Relaxed structures: Sb(0001) on Si-ended Ti3SiC2(0001) (312 MAX structure)

The metal film is strained to fit the substrate, and the learned potential PET-MAD placed it. DFT then relaxed the substrate's upper half and the film's two nearest planes, with the rest of the film rigid.

The substrate's slab alone (52 C, 26 Si and 78 Ti atoms), relaxed in r2SCAN+rVV10:
156
Lattice="3.0615 -10.6054 0 10.7154 -2.6514 0 0 0 38.5144" pbc="T T F"
Ti 7.655 -11.488 5.5
Ti 10.716 -11.488 5.5
Ti 3.063 -8.837 5.5
Ti 6.124 -8.837 5.5
Ti 9.186 -8.837 5.5
Ti 12.247 -8.837 5.5
Ti 4.593 -6.186 5.5
Ti 7.655 -6.186 5.5
Ti 10.716 -6.186 5.5
Ti 3.063 -3.534 5.5
Ti 6.124 -3.534 5.5
Ti 9.186 -3.534 5.5
Ti 1.532 -0.883 5.5
C 12.247 -12.372 6.531
C 4.593 -9.721 6.531
C 7.655 -9.721 6.531
C 10.716 -9.721 6.531
C 3.062 -7.069 6.531
C 6.124 -7.069 6.531
C 9.185 -7.069 6.531
C 1.532 -4.418 6.531
C 4.593 -4.418 6.531
C 7.655 -4.418 6.531
C 10.716 -4.418 6.531
C 3.062 -1.767 6.531
C 6.124 -1.767 6.531
Ti 6.124 -10.605 7.865
Ti 9.185 -10.605 7.865
Ti 12.247 -10.605 7.865
Ti 4.593 -7.953 7.865
Ti 7.655 -7.953 7.865
Ti 10.716 -7.953 7.865
Ti 3.062 -5.302 7.865
Ti 6.124 -5.302 7.865
Ti 9.185 -5.302 7.865
Ti 1.532 -2.651 7.865
Ti 4.593 -2.651 7.865
Ti 7.655 -2.651 7.865
Ti 0.001 0.001 7.865
C 7.654 -11.488 9.128
C 10.716 -11.489 9.128
C 3.062 -8.837 9.128
C 6.123 -8.837 9.128
C 9.185 -8.837 9.128
C 12.246 -8.837 9.128
C 4.593 -6.186 9.128
C 7.654 -6.186 9.128
C 10.716 -6.186 9.128
C 3.062 -3.534 9.128
C 6.123 -3.534 9.128
C 9.185 -3.534 9.128
C 1.531 -0.883 9.128
Ti 12.246 -12.372 10.231
Ti 4.592 -9.721 10.231
Ti 7.654 -9.721 10.231
Ti 10.716 -9.721 10.231
Ti 3.062 -7.07 10.231
Ti 6.123 -7.07 10.231
Ti 9.185 -7.07 10.231
Ti 1.531 -4.418 10.231
Ti 4.593 -4.418 10.231
Ti 7.654 -4.418 10.231
Ti 10.716 -4.418 10.231
Ti 3.062 -1.767 10.231
Ti 6.123 -1.767 10.231
Si 6.123 -10.605 12.272
Si 9.185 -10.605 12.272
Si 12.246 -10.605 12.272
Si 4.592 -7.954 12.272
Si 7.654 -7.954 12.272
Si 10.715 -7.954 12.272
Si 3.062 -5.303 12.272
Si 6.123 -5.303 12.272
Si 9.185 -5.303 12.272
Si 1.531 -2.651 12.272
Si 4.592 -2.651 12.272
Si 7.654 -2.651 12.272
Si 0 0 12.272
Ti 12.248 -12.37 14.294
Ti 4.591 -9.72 14.299
Ti 7.651 -9.723 14.301
Ti 10.72 -9.719 14.304
Ti 3.064 -7.068 14.31
Ti 6.118 -7.069 14.301
Ti 9.182 -7.073 14.296
Ti 1.533 -4.424 14.301
Ti 4.589 -4.422 14.309
Ti 7.651 -4.422 14.297
Ti 10.718 -4.419 14.292
Ti 3.063 -1.773 14.298
Ti 6.123 -1.767 14.295
C 7.65 -11.49 15.405
C 10.719 -11.486 15.404
C 3.062 -8.835 15.412
C 6.121 -8.835 15.41
C 9.183 -8.837 15.405
C 12.252 -8.838 15.419
C 4.59 -6.187 15.424
C 7.65 -6.186 15.406
C 10.716 -6.19 15.402
C 3.063 -3.543 15.411
C 6.121 -3.538 15.409
C 9.184 -3.535 15.396
C 1.531 -0.887 15.401
Ti 3.062 -10.602 16.675
Ti 6.114 -10.605 16.674
Ti 9.181 -10.6 16.671
Ti 12.251 -10.605 16.687
Ti 4.596 -7.953 16.699
Ti 7.644 -7.958 16.672
Ti 10.718 -7.95 16.687
Ti 3.065 -5.314 16.71
Ti 6.112 -5.296 16.697
Ti 9.197 -5.306 16.661
Ti 1.527 -2.659 16.674
Ti 4.594 -2.659 16.683
Ti 7.659 -2.647 16.66
C 12.264 -12.377 17.947
C 10.705 -4.43 17.945
C 3.058 -1.774 17.933
C 6.122 -1.772 17.921
C 4.59 -9.729 17.967
C 7.651 -9.716 18.013
C 10.702 -9.711 17.966
C 3.074 -7.06 18.043
C 6.112 -7.082 17.954
C 9.195 -7.074 17.957
C 1.534 -4.427 17.965
C 7.645 -4.397 17.965
C 4.606 -4.414 18.085
Ti 7.636 -11.496 19.01
Ti 10.718 -11.507 19.017
Ti 7.665 -6.183 18.966
Ti 9.181 -3.55 19.027
Ti 3.021 -3.519 19.041
Ti 1.516 -0.91 19.043
Ti 6.095 -8.861 19.103
Ti 3.084 -8.834 19.098
Ti 9.191 -8.811 19.077
Ti 12.196 -8.845 19.086
Ti 4.629 -6.223 19.14
Ti 10.738 -6.174 19.116
Ti 6.179 -3.439 19.103
Si 6.927 -7.309 21.072
Si 7.932 -2.675 21.103
Si 12.209 -11.265 21.22
Si 6.227 -11.232 21.198
Si 10.612 -7.894 21.226
Si 2.209 -4.786 21.186
Si 5.78 -1.531 21.21
Si 10.153 -10.206 21.342
Si 4.632 -7.748 21.272
Si 9.014 -6.138 21.312
Si 1.746 -2.497 21.255
Si 4.15 -10.019 21.373
Si 10.34 -4.079 21.38

The strained film alone (42 Sb atoms), relaxed in r2SCAN+rVV10:
42
Lattice="3.0615 -10.6054 0 10.7154 -2.6514 0 0 0 38.5144" pbc="T T F"
Sb 9.448 -11.139 23.581
Sb 2.883 -8.108 23.569
Sb 7.042 -7.734 23.571
Sb 11.199 -7.353 23.581
Sb 4.632 -4.314 23.568
Sb 8.786 -3.947 23.568
Sb 2.233 -0.916 23.569
Sb 3.104 -10.51 25.137
Sb 7.255 -10.128 25.147
Sb 4.854 -6.723 25.139
Sb 9.008 -6.342 25.145
Sb 2.452 -3.31 25.148
Sb 6.602 -2.938 25.145
Sb 11.419 -9.753 25.154
Sb 11.633 -12.152 27.636
Sb 5.073 -9.122 27.636
Sb 9.228 -8.743 27.636
Sb 2.667 -5.713 27.636
Sb 6.822 -5.334 27.636
Sb 10.977 -4.956 27.636
Sb 4.417 -1.925 27.636
Sb 9.446 -11.142 29.146
Sb 2.886 -8.112 29.146
Sb 7.041 -7.733 29.146
Sb 11.196 -7.354 29.146
Sb 4.635 -4.324 29.146
Sb 8.79 -3.946 29.146
Sb 2.23 -0.915 29.146
Sb 3.105 -10.511 31.418
Sb 7.26 -10.132 31.418
Sb 11.414 -9.753 31.418
Sb 4.854 -6.723 31.418
Sb 9.009 -6.344 31.418
Sb 2.449 -3.314 31.418
Sb 6.603 -2.935 31.418
Sb 11.633 -12.152 32.928
Sb 5.073 -9.122 32.928
Sb 9.228 -8.743 32.928
Sb 2.667 -5.713 32.928
Sb 6.822 -5.334 32.928
Sb 10.977 -4.956 32.928
Sb 4.417 -1.925 32.928

The substrate's slab alone (52 C, 26 Si and 78 Ti atoms), relaxed in r2SCAN+rVV10:
156
Lattice="3.0615 -10.6054 0 10.7154 -2.6514 0 0 0 38.5144" pbc="T T F"
Ti 7.655 -11.488 5.5
Ti 10.716 -11.488 5.5
Ti 3.063 -8.837 5.5
Ti 6.124 -8.837 5.5
Ti 9.186 -8.837 5.5
Ti 12.247 -8.837 5.5
Ti 4.593 -6.186 5.5
Ti 7.655 -6.186 5.5
Ti 10.716 -6.186 5.5
Ti 3.063 -3.534 5.5
Ti 6.124 -3.534 5.5
Ti 9.186 -3.534 5.5
Ti 1.532 -0.883 5.5
C 12.247 -12.372 6.531
C 4.593 -9.721 6.531
C 7.655 -9.721 6.531
C 10.716 -9.721 6.531
C 3.062 -7.069 6.531
C 6.124 -7.069 6.531
C 9.185 -7.069 6.531
C 1.532 -4.418 6.531
C 4.593 -4.418 6.531
C 7.655 -4.418 6.531
C 10.716 -4.418 6.531
C 3.062 -1.767 6.531
C 6.124 -1.767 6.531
Ti 6.124 -10.605 7.865
Ti 9.185 -10.605 7.865
Ti 12.247 -10.605 7.865
Ti 4.593 -7.953 7.865
Ti 7.655 -7.953 7.865
Ti 10.716 -7.953 7.865
Ti 3.062 -5.302 7.865
Ti 6.124 -5.302 7.865
Ti 9.185 -5.302 7.865
Ti 1.532 -2.651 7.865
Ti 4.593 -2.651 7.865
Ti 7.655 -2.651 7.865
Ti 0.001 0.001 7.865
C 7.654 -11.488 9.128
C 10.716 -11.489 9.128
C 3.062 -8.837 9.128
C 6.123 -8.837 9.128
C 9.185 -8.837 9.128
C 12.246 -8.837 9.128
C 4.593 -6.186 9.128
C 7.654 -6.186 9.128
C 10.716 -6.186 9.128
C 3.062 -3.534 9.128
C 6.123 -3.534 9.128
C 9.185 -3.534 9.128
C 1.531 -0.883 9.128
Ti 12.246 -12.372 10.231
Ti 4.592 -9.721 10.231
Ti 7.654 -9.721 10.231
Ti 10.716 -9.721 10.231
Ti 3.062 -7.07 10.231
Ti 6.123 -7.07 10.231
Ti 9.185 -7.07 10.231
Ti 1.531 -4.418 10.231
Ti 4.593 -4.418 10.231
Ti 7.654 -4.418 10.231
Ti 10.716 -4.418 10.231
Ti 3.062 -1.767 10.231
Ti 6.123 -1.767 10.231
Si 6.123 -10.605 12.272
Si 9.185 -10.605 12.272
Si 12.246 -10.605 12.272
Si 4.592 -7.954 12.272
Si 7.654 -7.954 12.272
Si 10.715 -7.954 12.272
Si 3.062 -5.303 12.272
Si 6.123 -5.303 12.272
Si 9.185 -5.303 12.272
Si 1.531 -2.651 12.272
Si 4.592 -2.651 12.272
Si 7.654 -2.651 12.272
Si 0 0 12.272
Ti 12.246 -12.373 14.297
Ti 4.592 -9.722 14.297
Ti 7.654 -9.722 14.297
Ti 10.715 -9.722 14.297
Ti 3.062 -7.07 14.297
Ti 6.123 -7.07 14.297
Ti 9.185 -7.07 14.297
Ti 1.531 -4.419 14.297
Ti 4.592 -4.419 14.297
Ti 7.654 -4.419 14.297
Ti 10.715 -4.419 14.297
Ti 3.062 -1.768 14.297
Ti 6.123 -1.768 14.297
C 7.654 -11.489 15.407
C 10.715 -11.489 15.407
C 3.061 -8.838 15.407
C 6.123 -8.838 15.407
C 9.184 -8.838 15.407
C 12.246 -8.838 15.407
C 4.592 -6.186 15.407
C 7.654 -6.186 15.407
C 10.715 -6.186 15.407
C 3.061 -3.535 15.407
C 6.123 -3.535 15.407
C 9.184 -3.535 15.407
C 1.531 -0.884 15.407
Ti 6.123 -10.605 16.686
Ti 9.185 -10.605 16.686
Ti 12.246 -10.605 16.686
Ti 4.592 -7.954 16.686
Ti 7.654 -7.954 16.686
Ti 10.715 -7.954 16.686
Ti 3.062 -5.303 16.686
Ti 6.123 -5.303 16.686
Ti 9.185 -5.303 16.686
Ti 1.531 -2.651 16.686
Ti 4.592 -2.651 16.686
Ti 7.654 -2.651 16.686
Ti 0 0 16.686
C 12.246 -12.373 17.97
C 4.592 -9.721 17.97
C 7.654 -9.721 17.97
C 10.715 -9.721 17.97
C 3.062 -7.07 17.97
C 6.123 -7.07 17.97
C 9.184 -7.07 17.97
C 1.531 -4.419 17.97
C 4.592 -4.419 17.97
C 7.654 -4.419 17.97
C 10.715 -4.419 17.97
C 3.062 -1.767 17.97
C 6.123 -1.767 17.97
Ti 7.654 -11.489 19.074
Ti 10.715 -11.489 19.074
Ti 3.061 -8.838 19.074
Ti 6.123 -8.838 19.074
Ti 9.184 -8.838 19.074
Ti 12.246 -8.838 19.074
Ti 4.592 -6.186 19.074
Ti 7.654 -6.186 19.074
Ti 10.715 -6.186 19.074
Ti 3.061 -3.535 19.074
Ti 6.123 -3.535 19.074
Ti 9.184 -3.535 19.074
Ti 1.531 -0.884 19.074
Si 13.775 -13.255 21.218
Si 6.121 -10.604 21.218
Si 9.183 -10.604 21.218
Si 12.245 -10.604 21.218
Si 4.591 -7.952 21.218
Si 7.652 -7.952 21.218
Si 10.714 -7.952 21.218
Si 3.06 -5.301 21.218
Si 6.121 -5.301 21.218
Si 9.183 -5.301 21.218
Si 1.529 -2.65 21.218
Si 4.591 -2.65 21.218
Si 7.652 -2.65 21.218

The strained film alone (42 Sb atoms), relaxed in r2SCAN+rVV10:
42
Lattice="3.0615 -10.6054 0 10.7154 -2.6514 0 0 0 38.5144" pbc="T T F"
Sb 9.2 -11.225 23.009
Sb 2.64 -8.195 23.009
Sb 6.794 -7.816 23.009
Sb 10.949 -7.437 23.009
Sb 4.389 -4.407 23.009
Sb 8.544 -4.028 23.009
Sb 1.983 -0.998 23.009
Sb 7.019 -10.215 24.593
Sb 11.174 -9.836 24.593
Sb 4.613 -6.806 24.593
Sb 8.768 -6.427 24.593
Sb 2.208 -3.397 24.593
Sb 6.363 -3.018 24.593
Sb 10.518 -2.639 24.593
Sb 11.394 -12.237 27.228
Sb 4.833 -9.207 27.228
Sb 8.988 -8.828 27.228
Sb 2.428 -5.798 27.228
Sb 6.583 -5.419 27.228
Sb 10.737 -5.041 27.228
Sb 4.177 -2.01 27.228
Sb 9.207 -11.227 28.739
Sb 2.646 -8.197 28.739
Sb 6.801 -7.818 28.739
Sb 10.956 -7.439 28.739
Sb 4.396 -4.409 28.739
Sb 8.551 -4.031 28.739
Sb 1.99 -1 28.739
Sb 7.02 -10.217 31.01
Sb 11.175 -9.838 31.01
Sb 4.614 -6.808 31.01
Sb 8.769 -6.429 31.01
Sb 2.209 -3.399 31.01
Sb 6.364 -3.02 31.01
Sb 10.519 -2.642 31.01
Sb 11.394 -12.237 32.52
Sb 4.833 -9.207 32.52
Sb 8.988 -8.828 32.52
Sb 2.428 -5.798 32.52
Sb 6.583 -5.419 32.52
Sb 10.737 -5.041 32.52
Sb 4.177 -2.01 32.52
